Relaxed structures from a DFT study of these cases:
- an O vacancy with added 2 H near the interface of amorphous Al2O3 on amorphous InGaZn4O7
- an O vacancy near the interface of amorphous Al2O3 on amorphous InGaZn4O7

They can include metastable forms and reference structures, such as a clean host or a free molecule. Learned potentials proposed many of the starting structures, and made any amorphous part.

A periodic cell (Al52Ga11H2In11O154Zn44), relaxed in r2SCAN:
274
Lattice="11 0 0 0 11 0 0 0 25.5228" pbc="T T T"
Al 3.626 1.357 0.036
Zn 3.572 4.397 0.06
Zn 0.555 1.341 0.178
O 5.521 3.903 0.174
O 8.564 7.757 0.174
Zn 2.271 6.945 0.333
Al 10.682 4.59 0.352
Zn 5.08 8.638 0.365
Ga 6.644 0.5 0.522
Zn 10.515 7.91 0.471
O 7.007 9.733 0.574
In 7.553 5.819 0.672
O 3.196 8.836 0.781
Zn 8.606 2.308 1.422
O 2.97 5.604 1.446
O 5.973 7.208 1.42
O 3.948 1.869 1.698
O 10.412 1.557 1.801
O 6.861 1.359 2.129
O 7.743 3.968 2.061
O 10.833 4.475 2.14
O 0.825 7.612 2.126
In 7.717 8.447 2.119
In 5.694 3.193 2.277
Zn 4.439 6.527 2.39
O 8.6 6.572 2.549
Zn 1.322 5.716 2.576
Zn 2.342 8.881 2.597
Zn 10.664 10.888 2.738
O 9.514 9.351 2.93
Ga 3.022 0.951 3.026
O 1.638 10.665 3.014
Zn 0.287 2.773 3.159
O 4.837 4.871 3.309
Zn 10.452 7.694 3.583
O 3.754 7.913 3.626
O 6.916 9.617 3.624
In 8.886 4.812 3.65
O 2.121 2.416 3.776
O 4.35 10.994 3.84
Zn 6.262 0.646 3.871
O 5.479 2.521 4.378
O 1.921 5.464 4.443
Zn 5.243 8.96 4.412
In 3.384 3.828 4.641
Ga 8.61 10.034 4.574
O 10.137 3.34 4.693
O 10.252 0.173 4.752
Zn 5.713 5.735 4.816
O 0.861 8.378 4.92
O 9.903 6.284 4.999
Zn 2.553 7.313 5.08
Zn 1.017 10.324 5.052
O 7.523 5.005 5.307
O 7.646 0.451 5.362
O 6.317 7.379 5.53
Zn 4.213 0.481 5.731
In 0.325 4.814 5.712
O 8.881 8.632 5.723
Zn 9.376 1.573 5.91
Ga 8.087 6.858 5.921
O 4.608 4.643 6.068
O 2.357 0.133 6.197
In 6.392 3.244 6.213
O 5.074 9.765 6.176
O 1.741 3.481 6.568
In 10.657 7.971 6.67
O 3.212 7.731 6.838
Zn 6.614 10.826 6.917
O 5.32 1.458 7.033
Zn 1.429 1.561 6.99
O 8.141 2.471 7.167
Zn 5.29 8.153 7.177
O 0.495 6.119 7.396
Zn 2.728 9.568 7.488
O 10.625 1.414 7.596
O 8.795 6.979 7.712
O 0.754 9.329 7.72
Zn 4.602 5.132 7.927
Zn 2.194 6.787 8.164
O 6.142 4.04 8.28
Ga 1.857 3.747 8.42
O 5.518 6.793 8.48
O 6.69 9.672 8.452
Zn 4.219 1.17 8.611
Zn 9.653 2.851 8.557
Zn 10.976 10.801 8.672
O 2.497 2.057 8.846
Zn 6.96 2.361 8.81
O 2.959 5.076 8.949
Zn 10.116 5.72 8.905
O 3.82 10.272 8.979
Zn 7.082 5.581 9.155
In 8.184 8.472 9.185
O 0.299 3.934 9.353
O 8.693 4.466 9.369
O 9.432 10.085 9.706
O 2.55 7.642 9.861
O 5.668 1.412 9.962
O 8.518 2.035 10.102
Zn 4.658 7.229 10.141
Zn 5.655 10.175 10.126
O 10.539 7.048 10.252
O 1.107 10.944 10.293
O 7.526 7.018 10.475
Ga 8.507 0.35 10.817
In 2.794 9.628 10.753
H 4.77 5.748 10.859
In 2.115 1.672 10.956
Zn 3.367 4.991 11.012
Ga 1.171 7.19 11.026
Ga 8.407 3.675 11.146
Zn 0.383 4.384 11.306
O 4.705 8.735 11.307
Ga 5.399 2.519 11.401
O 3.661 3.145 11.447
O 6.585 3.981 11.439
Zn 10.708 9.884 11.384
O 7.125 10.348 11.391
Zn 9.024 6.927 11.709
O 3.476 0.31 11.831
O 9.615 4.918 11.85
O 1.761 5.694 12.005
O 1.21 8.754 11.987
O 0.701 2.657 12.122
O 9.73 0.367 12.185
O 9.46 8.633 12.632
O 8.481 2.631 12.899
Zn 6.548 5.335 12.92
H 5.178 6.147 13.012
Zn 4.942 7.796 13.024
Zn 7.823 9.615 13.043
O 5.631 1.656 13.13
Ga 10.199 1.926 13.088
Al 4.13 0.546 13.423
O 8.12 6.248 13.659
Zn 0.085 8.563 13.672
Zn 9.755 5.268 13.795
O 3.094 7.533 13.835
Al 2.093 6.071 14.038
Ga 7.154 2.364 14.143
Zn 1.579 2.725 14.125
Zn 4.37 3.245 14.131
O 6.491 8.409 14.14
O 2.788 4.426 14.239
O 0.307 6.667 14.217
O 3.194 1.673 14.295
O 4.306 9.999 14.334
O 0.241 1.228 14.373
O 10.615 3.731 14.412
O 6.27 4.02 14.407
O 7.272 10.748 14.604
O 1.313 9.62 14.794
Al 2.941 8.914 14.914
Al 7.671 7.336 14.996
Al 5.871 9.819 15.265
Al 0.437 10.992 15.523
O 7.878 1.924 15.807
O 9.152 7.817 15.865
Al 8.208 0.217 16.002
O 4.398 5.687 16.027
O 1.887 6.031 15.995
O 9.777 10.426 15.955
Al 10.813 3.789 16.134
Al 5.959 4.793 16.08
Al 0.238 6.735 16.05
O 4.612 3.244 16.185
Al 3.011 4.431 16.164
O 6.862 6.408 16.231
O 1.542 3.262 16.277
O 5.378 0.182 16.57
O 10.173 5.434 16.614
O 3.255 8.431 16.574
O 6.453 8.94 16.71
O 0.973 0.528 17.031
O 7.444 4.189 17.025
Al 9.807 8.984 16.986
Al 4.874 1.792 17.136
O 0.41 8.221 17.064
O 9.903 2.884 17.272
Al 3.547 6.496 17.408
Al 1.656 1.995 17.536
Al 8.004 2.561 17.554
Al 8.613 5.394 17.564
O 7.793 0.039 17.743
Al 6.462 7.479 17.796
Al 1.998 8.681 17.813
O 3.101 4.738 17.949
O 3.322 1.541 17.963
Al 6.134 10.268 17.993
O 6.205 2.351 18.223
O 5.064 6.57 18.437
O 7.824 6.625 18.578
O 2.467 7.224 18.627
O 9.527 9.444 18.681
O 1.133 2.931 18.943
O 2.257 10.049 18.853
O 8.82 1.924 19.123
Al 10.239 3.089 19.121
O 9.216 4.597 19.119
O 6.006 8.836 19.082
O 5.129 0.154 19.339
Al 8.979 0.159 19.256
Al 3.367 0.355 19.275
Al 2.534 4.186 19.497
Al 5.772 3.11 19.736
O 3.97 3.111 20.12
O 6.481 4.706 20.066
O 1.157 5.306 20.064
Al 5.214 5.942 20.081
Al 10.033 8.511 20.079
Al 8.207 5.638 20.164
O 0.758 8.419 20.17
O 10.706 0.268 20.276
Al 2.047 6.973 20.331
Al 1.212 10.151 20.434
O 9.37 7 20.486
O 3.592 5.589 20.643
Al 5.06 8.655 20.572
O 7.784 10.815 20.565
O 2.475 0.428 20.811
Al 6.136 0.356 20.882
O 10.558 3.047 20.96
O 3.33 8.348 20.985
O 5.938 2.082 21.166
O 5.871 7.169 21.196
Al 0.584 4.392 21.43
Al 10.763 1.446 21.683
O 9.542 9.2 21.657
O 5.313 9.996 21.666
Al 4.289 2.636 21.859
O 8.376 5.563 22.037
O 2.194 3.783 22.055
O 1.843 6.645 22.143
Al 9.04 7.309 22.203
Al 8.426 10.494 22.238
O 0.967 10.08 22.382
O 9.251 1.142 22.536
Al 3.297 5.347 22.515
Al 2.367 0.329 22.6
O 3.981 1.158 22.788
O 4.725 4.094 22.823
Al 2.984 8.08 22.752
O 6.851 0.329 22.996
O 1.084 1.627 22.952
O 10.794 4.834 22.972
O 7.642 7.956 23.009
Al 5.985 7.23 23.087
O 4.22 6.839 23.171
Al 8.961 4.593 23.35
O 10.442 7.505 23.291
O 7.559 3.389 23.404
Al 10.628 9.319 23.392
Al 5.082 10.569 23.393
O 3.272 9.854 23.499
Al 7.907 1.67 23.557
Al 0.82 6.369 23.663
Al 1.655 3.281 23.78
O 8.977 9.96 23.908
Al 6.048 4.228 24.008
O 2.291 5.11 24.104
O 5.76 8.875 24.094
O 6.544 5.891 24.214
O 1.938 7.88 24.223
Al 7.713 8.897 24.562
O 3.032 2.75 24.76
Al 2.12 9.576 25.014
O 5.053 0.414 25.091
O 0.403 3.176 25.107
O 9.075 4.742 25.132
O 0.3 9.546 25.11
O 8.011 1.48 25.283
O 0.35 6.158 25.439
O 2.18 0.329 25.505

A periodic cell (Al52Ga11H2In11O154Zn44, charge +2), relaxed in r2SCAN:
274
Lattice="11 0 0 0 11 0 0 0 25.5228" pbc="T T T"
O 2.179 0.305 0.031
Al 3.616 1.34 0.041
Zn 3.567 4.381 0.034
Zn 0.554 1.323 0.178
O 5.516 3.89 0.165
O 8.561 7.748 0.19
Zn 2.303 6.917 0.316
Al 10.687 4.58 0.361
Zn 10.529 7.895 0.417
Zn 5.096 8.63 0.383
Ga 6.657 0.499 0.488
In 7.554 5.824 0.644
O 7.005 9.727 0.595
O 3.212 8.814 0.783
Zn 8.619 2.326 1.397
O 3.007 5.586 1.453
O 6.021 7.194 1.463
O 3.952 1.869 1.703
O 10.426 1.577 1.833
O 6.876 1.37 2.102
O 7.75 4.002 2.064
O 0.868 7.601 2.118
In 7.755 8.463 2.131
In 5.689 3.19 2.23
O 10.851 4.48 2.167
Zn 4.47 6.501 2.395
Zn 1.369 5.714 2.578
O 8.726 6.637 2.621
Zn 2.364 8.882 2.591
Zn 10.698 10.91 2.758
Ga 3.056 0.953 3.04
O 9.536 9.389 2.985
O 1.668 10.675 3.042
Zn 0.345 2.774 3.171
O 4.864 4.854 3.366
Zn 10.468 7.682 3.509
In 8.967 4.82 3.618
O 3.795 7.9 3.625
O 6.965 9.595 3.688
Zn 6.298 0.558 3.778
O 2.165 2.41 3.842
O 4.376 10.943 3.831
O 5.426 2.429 4.317
Zn 5.247 8.96 4.404
O 1.974 5.464 4.471
Ga 8.676 10.057 4.625
O 10.211 3.37 4.735
In 3.434 3.835 4.696
O 10.308 0.196 4.802
Zn 5.795 5.707 4.825
O 0.937 8.409 4.867
O 9.94 6.338 5.08
Zn 2.605 7.322 5.073
Zn 1.1 10.371 5.06
O 7.584 4.942 5.266
O 7.677 0.5 5.371
O 6.385 7.343 5.561
Zn 4.307 0.507 5.71
In 0.381 4.846 5.753
Zn 9.459 1.629 5.909
Ga 8.171 6.883 5.902
O 8.915 8.7 5.864
In 6.52 3.086 5.963
O 2.445 0.212 6.215
O 4.809 4.49 6.153
O 5.103 9.758 6.191
O 1.855 3.576 6.642
In 10.779 8.01 6.594
O 3.291 7.706 6.846
Zn 6.685 10.737 6.901
Zn 1.493 1.644 6.979
O 5.444 1.466 7.079
O 8.153 2.572 7.153
Zn 5.356 8.126 7.175
O 0.575 6.188 7.426
Zn 2.808 9.584 7.444
O 10.681 1.516 7.597
O 0.815 9.418 7.65
O 8.726 6.895 7.745
Zn 4.657 5.136 7.929
Zn 2.301 6.831 8.233
Ga 1.96 3.81 8.501
O 5.621 6.733 8.486
O 6.773 9.588 8.459
Zn 4.204 1.171 8.576
Zn 9.695 2.898 8.577
Zn 6.952 2.208 8.678
Zn 0.068 10.874 8.654
O 6.08 4.038 8.757
Zn 7.372 5.746 8.833
O 2.539 2.1 8.894
Zn 10.247 5.743 8.923
O 3.883 10.267 8.958
O 3.101 5.118 9.096
In 8.438 8.544 9.164
O 8.763 4.506 9.337
O 0.38 4.028 9.391
H 6.035 4.118 9.739
O 9.518 10.214 9.704
O 5.663 1.396 9.943
O 2.405 7.673 9.909
O 8.494 2.073 10.053
Zn 5.691 10.288 10.075
O 10.383 7.188 10.222
Zn 5.58 7.526 10.205
O 1.176 10.974 10.284
O 7.497 7.13 10.421
In 2.832 9.593 10.717
Ga 8.528 0.412 10.834
In 2.142 1.689 11.007
Ga 1.025 7.291 11.04
Ga 8.37 3.704 11.104
Zn 3.241 5.022 11.115
O 4.742 8.742 11.312
Ga 5.39 2.436 11.429
O 6.52 3.97 11.364
Zn 0.339 4.397 11.363
Zn 10.774 10.041 11.447
O 7.148 10.374 11.351
O 3.705 3.208 11.474
O 3.543 0.31 11.789
O 9.56 4.969 11.826
Zn 8.941 6.972 11.762
O 1.669 5.774 12.006
O 1.172 8.824 12.033
O 0.709 2.684 12.143
O 9.737 0.469 12.197
H 4.998 6.097 12.248
O 9.387 8.681 12.625
O 8.409 2.675 12.844
Zn 6.409 5.346 12.844
Zn 4.796 7.775 13.037
Zn 7.739 9.614 13.034
O 5.636 1.624 13.135
Ga 10.158 2.026 13.15
Al 4.13 0.508 13.42
O 7.98 6.252 13.597
Zn 10.984 8.59 13.695
Zn 9.641 5.278 13.796
O 3.029 7.501 13.836
Al 1.977 6.064 14.035
Ga 7.11 2.436 14.126
Zn 4.301 3.247 14.121
O 6.353 8.33 14.111
O 3.182 1.65 14.25
Zn 1.564 2.677 14.154
O 2.713 4.423 14.192
O 0.186 6.665 14.172
O 6.17 4.082 14.339
O 4.233 9.961 14.326
O 0.213 1.222 14.373
O 10.47 3.696 14.379
O 7.198 10.656 14.6
O 1.244 9.602 14.809
Al 2.862 8.889 14.927
Al 7.582 7.323 14.992
Al 5.789 9.773 15.277
Al 0.372 10.983 15.531
O 7.81 1.9 15.748
O 9.104 7.795 15.816
O 1.757 5.994 15.93
O 9.712 10.404 15.928
Al 8.138 0.19 15.969
O 4.32 5.694 15.995
Al 0.119 6.726 16.02
Al 10.733 3.756 16.107
Al 2.918 4.458 16.138
Al 5.88 4.781 16.082
O 1.475 3.245 16.233
O 4.581 3.24 16.157
O 6.801 6.379 16.223
O 5.32 0.15 16.557
O 10.077 5.397 16.556
O 3.192 8.389 16.572
O 6.438 8.91 16.697
O 0.906 0.523 17.034
O 7.384 4.149 16.986
Al 9.739 8.965 16.972
Al 4.829 1.778 17.118
O 0.338 8.189 17.058
O 9.838 2.845 17.248
Al 3.538 6.492 17.429
Al 1.606 1.986 17.521
Al 7.949 2.516 17.542
Al 8.549 5.348 17.552
O 7.744 0.057 17.718
Al 6.434 7.461 17.805
Al 1.929 8.646 17.823
O 3.275 1.531 17.936
O 3.04 4.739 17.915
Al 6.097 10.257 17.989
O 6.156 2.332 18.206
O 5.049 6.527 18.431
O 7.799 6.603 18.56
O 2.438 7.2 18.628
O 9.466 9.431 18.664
O 2.22 10.034 18.83
O 1.086 2.936 18.911
O 8.773 1.913 19.124
Al 10.196 3.069 19.113
O 9.181 4.576 19.098
O 5.961 8.816 19.065
O 5.091 0.137 19.326
Al 8.945 0.15 19.254
Al 3.328 0.34 19.252
Al 2.5 4.179 19.474
Al 5.743 3.096 19.727
O 3.938 3.11 20.096
O 6.465 4.689 20.062
O 1.137 5.289 20.071
Al 5.199 5.925 20.091
O 0.724 8.405 20.138
Al 9.996 8.502 20.063
Al 8.191 5.618 20.161
O 10.673 0.25 20.259
Al 2.021 6.958 20.335
Al 1.183 10.136 20.418
O 9.335 6.991 20.475
O 3.572 5.583 20.639
Al 5.031 8.646 20.572
O 7.748 10.795 20.556
O 2.443 0.422 20.79
Al 6.101 0.346 20.869
O 10.54 3.027 20.951
O 3.3 8.342 20.981
O 5.897 2.069 21.156
O 5.854 7.163 21.191
Al 0.574 4.361 21.43
Al 10.744 1.424 21.673
O 9.522 9.184 21.652
O 5.293 9.984 21.666
Al 4.241 2.633 21.846
O 8.378 5.542 22.038
O 2.191 3.757 22.059
O 1.827 6.636 22.146
Al 9.027 7.293 22.198
Al 8.399 10.476 22.231
O 0.953 10.06 22.361
O 9.231 1.12 22.519
Al 3.286 5.339 22.51
Al 2.348 0.314 22.581
O 3.955 1.148 22.779
O 4.711 4.085 22.815
Al 2.965 8.075 22.75
O 6.834 0.32 23.004
O 1.06 1.606 22.955
O 10.797 4.804 22.981
O 7.631 7.933 23.016
Al 5.969 7.224 23.085
O 4.205 6.836 23.168
Al 8.965 4.573 23.349
O 10.428 7.489 23.298
O 7.556 3.38 23.405
Al 10.613 9.311 23.375
Al 5.066 10.567 23.39
Al 7.9 1.66 23.543
O 3.254 9.848 23.503
Al 0.812 6.354 23.662
Al 1.637 3.26 23.78
O 8.962 9.945 23.905
Al 6.04 4.217 23.989
O 2.287 5.097 24.105
O 5.758 8.869 24.106
O 6.523 5.883 24.218
O 1.929 7.867 24.23
Al 7.701 8.884 24.56
O 3.013 2.728 24.765
Al 2.12 9.563 25.02
O 5.05 0.411 25.093
O 0.397 3.161 25.126
O 9.077 4.732 25.14
O 0.294 9.544 25.098
O 8.033 1.476 25.272
O 0.358 6.142 25.448

A periodic cell (Al52Ga11H2In11O154Zn44, charge +2), relaxed in r2SCAN:
274
Lattice="11 0 0 0 11 0 0 0 25.5228" pbc="T T T"
O 2.173 0.308 0.019
Al 3.613 1.341 0.04
Zn 3.559 4.386 0.037
Zn 0.548 1.324 0.184
O 5.511 3.897 0.169
O 8.553 7.745 0.188
Zn 2.279 6.932 0.344
Al 10.681 4.578 0.366
Zn 10.518 7.893 0.422
Zn 5.089 8.628 0.385
Ga 6.65 0.498 0.492
In 7.548 5.819 0.648
O 6.999 9.726 0.597
O 3.206 8.82 0.789
Zn 8.607 2.327 1.4
O 2.997 5.585 1.456
O 6.012 7.19 1.461
O 3.943 1.869 1.701
O 10.413 1.575 1.831
O 6.865 1.37 2.104
O 7.736 4 2.069
O 0.865 7.6 2.116
In 7.742 8.457 2.132
In 5.675 3.19 2.237
O 10.841 4.479 2.169
Zn 4.462 6.498 2.398
Zn 1.358 5.708 2.584
O 8.72 6.632 2.612
Zn 2.361 8.886 2.602
Zn 10.686 10.906 2.756
Ga 3.043 0.952 3.038
O 9.523 9.383 2.98
O 1.654 10.675 3.036
Zn 0.329 2.774 3.172
O 4.853 4.855 3.374
Zn 10.459 7.68 3.511
In 8.946 4.824 3.627
O 3.786 7.894 3.628
O 6.949 9.579 3.694
Zn 6.28 0.544 3.768
O 2.151 2.414 3.83
O 4.363 10.935 3.817
O 5.401 2.422 4.319
Zn 5.239 8.941 4.433
O 1.954 5.464 4.474
Ga 8.663 10.052 4.62
O 10.189 3.37 4.732
In 3.412 3.835 4.7
O 10.291 0.191 4.794
Zn 5.766 5.724 4.841
O 0.917 8.403 4.863
O 9.914 6.337 5.087
Zn 2.591 7.319 5.075
Zn 1.08 10.366 5.065
O 7.559 4.952 5.27
O 7.664 0.503 5.351
O 6.356 7.349 5.601
Zn 4.297 0.524 5.691
In 0.358 4.849 5.755
Zn 9.442 1.631 5.894
Ga 8.145 6.889 5.921
O 8.897 8.699 5.865
In 6.501 3.097 5.957
O 2.436 0.229 6.186
O 4.789 4.491 6.152
O 5.067 9.766 6.198
O 1.829 3.575 6.633
In 10.757 8.017 6.599
O 3.283 7.703 6.84
Zn 6.664 10.755 6.875
Zn 1.479 1.641 6.978
O 5.436 1.477 7.073
O 8.137 2.572 7.144
Zn 5.356 8.163 7.25
O 0.543 6.193 7.427
Zn 2.812 9.59 7.399
O 10.661 1.507 7.58
O 0.812 9.439 7.611
O 8.69 6.906 7.771
Zn 4.643 5.168 7.916
Zn 2.284 6.83 8.22
O 6.734 9.602 8.422
Zn 9.688 2.9 8.547
Ga 1.946 3.811 8.495
O 5.594 6.744 8.537
Zn 4.2 1.173 8.572
Zn 0.038 10.862 8.635
Zn 6.932 2.199 8.665
O 6.055 4.03 8.75
Zn 7.342 5.75 8.848
O 2.527 2.096 8.873
Zn 10.232 5.745 8.928
O 3.857 10.278 8.927
O 3.074 5.123 9.064
In 8.328 8.538 9.201
O 8.744 4.501 9.326
O 0.361 4.012 9.386
H 5.998 4.112 9.727
O 9.498 10.174 9.689
O 5.662 1.373 9.944
O 2.386 7.688 9.886
O 8.498 2.051 10.03
Zn 5.671 10.216 10.062
O 10.401 7.148 10.261
O 1.139 10.988 10.27
Zn 5.438 7.198 10.417
O 7.457 7.098 10.478
In 2.8 9.611 10.663
Ga 8.523 0.39 10.808
In 2.122 1.706 10.983
Ga 8.395 3.667 11.064
Zn 3.399 5.117 11.093
Ga 1.053 7.271 11.054
O 4.735 8.773 11.243
O 7.158 10.332 11.327
Ga 5.352 2.42 11.414
O 3.681 3.207 11.447
O 6.535 3.938 11.365
Zn 0.371 4.406 11.356
Zn 10.762 10.022 11.432
H 4.782 6.006 11.568
Zn 8.967 6.977 11.743
O 3.497 0.306 11.791
O 9.555 4.934 11.831
O 1.7 5.759 12.012
O 1.182 8.824 12.028
O 0.69 2.679 12.143
O 9.715 0.452 12.189
O 9.406 8.679 12.634
O 8.392 2.658 12.858
Zn 6.724 5.144 12.868
Zn 4.75 8.137 13.048
Zn 7.78 9.644 13.033
O 5.607 1.606 13.13
Ga 10.146 2.013 13.139
Al 4.092 0.515 13.412
O 8.036 6.277 13.621
Zn 0.009 8.598 13.688
Zn 9.725 5.306 13.783
O 3.068 7.513 13.839
Al 2.017 6.063 14.01
Ga 7.098 2.351 14.136
Zn 1.55 2.682 14.142
Zn 4.296 3.233 14.124
O 6.381 8.364 14.103
O 2.726 4.415 14.2
O 0.222 6.675 14.178
O 3.164 1.64 14.279
O 4.246 9.948 14.31
O 0.198 1.216 14.37
O 10.481 3.694 14.383
O 6.177 4.04 14.352
O 7.213 10.699 14.598
O 1.255 9.607 14.818
Al 7.585 7.345 15.005
Al 2.855 8.88 14.957
Al 5.812 9.803 15.29
Al 0.376 10.989 15.536
O 7.817 1.901 15.775
O 9.103 7.801 15.829
O 1.793 6.007 15.929
O 9.721 10.401 15.939
Al 8.156 0.193 15.992
O 4.327 5.683 16.003
Al 0.157 6.724 16.029
Al 10.74 3.754 16.109
Al 2.927 4.451 16.14
Al 5.887 4.779 16.087
O 1.479 3.247 16.237
O 4.587 3.233 16.16
O 6.786 6.388 16.209
O 5.325 0.151 16.558
O 10.103 5.404 16.562
O 3.204 8.398 16.593
O 6.455 8.916 16.693
O 0.911 0.529 17.038
O 7.396 4.164 16.991
Al 9.75 8.96 16.982
Al 4.834 1.78 17.128
O 0.352 8.189 17.062
O 9.84 2.856 17.256
Al 3.538 6.479 17.433
Al 1.614 1.99 17.526
Al 7.955 2.532 17.553
Al 8.575 5.349 17.561
O 7.747 0.047 17.731
Al 6.435 7.456 17.799
Al 1.935 8.645 17.844
O 3.281 1.529 17.942
O 3.041 4.729 17.919
Al 6.102 10.255 18
O 6.163 2.339 18.211
O 5.053 6.518 18.431
O 7.806 6.603 18.552
O 2.441 7.191 18.634
O 9.476 9.432 18.67
O 2.225 10.038 18.84
O 1.091 2.933 18.918
O 8.778 1.913 19.126
Al 10.204 3.067 19.121
O 9.189 4.577 19.107
O 5.952 8.809 19.059
O 5.099 0.141 19.33
Al 8.95 0.149 19.262
Al 3.333 0.344 19.263
Al 2.502 4.177 19.483
Al 5.746 3.096 19.735
O 3.941 3.106 20.1
O 6.469 4.689 20.065
O 1.135 5.287 20.075
Al 5.199 5.923 20.093
O 0.729 8.405 20.136
Al 10 8.503 20.07
Al 8.19 5.62 20.165
O 10.675 0.251 20.265
Al 2.023 6.954 20.341
Al 1.185 10.138 20.426
O 9.33 6.995 20.476
O 3.571 5.578 20.64
Al 5.029 8.642 20.573
O 7.75 10.79 20.561
O 2.444 0.424 20.798
Al 6.106 0.346 20.884
O 10.541 3.026 20.955
O 3.299 8.337 20.984
O 5.9 2.07 21.163
O 5.855 7.161 21.19
Al 0.573 4.361 21.436
Al 10.743 1.423 21.68
O 9.528 9.184 21.658
O 5.289 9.98 21.667
Al 4.241 2.631 21.853
O 8.379 5.542 22.04
O 2.191 3.754 22.058
O 1.825 6.634 22.149
Al 9.026 7.292 22.203
Al 8.4 10.473 22.236
O 0.952 10.06 22.366
O 9.229 1.119 22.523
Al 3.285 5.336 22.515
Al 2.346 0.314 22.59
O 3.956 1.145 22.782
O 4.71 4.085 22.817
Al 2.965 8.071 22.756
O 6.83 0.318 22.998
O 1.059 1.607 22.958
O 10.795 4.801 22.985
O 7.629 7.938 23.012
Al 5.969 7.223 23.086
O 4.206 6.833 23.167
O 10.428 7.487 23.3
O 7.552 3.379 23.406
Al 8.961 4.572 23.353
Al 10.612 9.308 23.381
Al 5.061 10.562 23.393
Al 7.895 1.659 23.544
O 3.252 9.844 23.505
Al 0.813 6.351 23.669
Al 1.636 3.261 23.783
O 8.959 9.944 23.91
Al 6.037 4.217 23.994
O 2.281 5.094 24.104
O 5.755 8.866 24.108
O 6.526 5.882 24.215
O 1.93 7.862 24.236
Al 7.697 8.883 24.563
O 3.016 2.731 24.761
Al 2.116 9.562 25.023
O 5.045 0.408 25.092
O 0.397 3.161 25.13
O 9.072 4.727 25.144
O 0.291 9.539 25.102
O 8.023 1.475 25.273
O 0.35 6.141 25.451
